Relaxed structures: Fm-3m ScSb(100) on I41/a BaWO4(001)

2 cells of ScSb(100) on 1 of BaWO4(001), with [010] along [100]; the film is strained by −4.5% and −4.5% in the plane and +1.6% along its normal. The learned potential PET-MAD placed the film on the substrate, for up to three pairs of terminations. DFT then relaxed up to 6 Å on each side of the interface, with the rest of the substrate held and the rest of the film rigid, and the same atoms of each slab alone.

The interface (6 Ba, 24 O, 8 Sb, 8 Sc and 6 W atoms), relaxed in r2SCAN+rVV10:
52
Lattice="5.609 0 0 0 5.609 0 0 0 43.2" pbc="T T F"
O 4.385 2.014 7.139
O 1.208 3.602 7.139
W 5.605 2.802 8.144
Ba 2.805 5.607 8.059
O 0.81 1.493 9.078
O 4.795 4.106 9.089
O 3.533 1.507 10.215
O 2.076 4.098 10.213
Ba 0.001 0 11.201
W 2.805 2.803 11.203
O 1.509 2.088 12.2
O 4.1 3.521 12.2
O 4.1 0.717 13.341
O 1.509 4.892 13.341
W 2.804 0 14.341
Ba 0 2.804 14.341
O 2.088 1.295 15.34
O 3.521 4.314 15.34
O 4.892 1.295 16.481
O 0.717 4.314 16.481
W 0 0 17.481
Ba 2.804 2.804 17.481
O 1.295 0.717 18.48
O 4.314 4.892 18.48
O 4.314 2.088 19.621
O 1.295 3.521 19.621
W 0 2.804 20.608
Ba 2.805 0 20.674
O 0.718 1.495 21.579
O 4.893 4.114 21.579
O 3.594 1.638 22.934
O 2.021 3.969 22.942
Ba 0.001 5.607 23.696
W 2.809 2.801 24.025
O 1.506 1.768 24.779
O 4.125 3.818 24.777
Sb 4.25 1.281 26.82
Sb 1.384 4.303 26.813
Sc 1.454 1.5 26.886
Sc 4.179 4.084 26.886
Sc 4.213 1.386 29.796
Sc 1.423 4.195 29.794
Sb 1.41 1.395 29.885
Sb 4.226 4.186 29.885
Sb 4.221 1.388 32.762
Sb 1.416 4.192 32.762
Sc 1.416 1.387 32.884
Sc 4.221 4.191 32.884
Sc 4.221 1.393 35.616
Sc 1.416 4.197 35.616
Sb 1.417 1.391 36.024
Sb 4.222 4.196 36.024

The strained slab of Fm-3m ScSb(100) alone (8 Sb and 8 Sc atoms), relaxed in r2SCAN+rVV10:
16
Lattice="5.609 0 0 0 5.609 0 0 0 22.4" pbc="T T F"
Sb 4.225 1.38 6.574
Sb 1.42 4.185 6.574
Sc 1.42 1.38 6.921
Sc 4.225 4.185 6.921
Sc 4.224 1.38 9.628
Sc 1.42 4.184 9.628
Sb 1.42 1.38 9.798
Sb 4.224 4.184 9.798
Sb 4.224 1.379 12.635
Sb 1.42 4.184 12.635
Sc 1.42 1.378 12.757
Sc 4.225 4.183 12.757
Sc 4.224 1.385 15.489
Sc 1.42 4.189 15.489
Sb 1.421 1.383 15.897
Sb 4.226 4.188 15.897
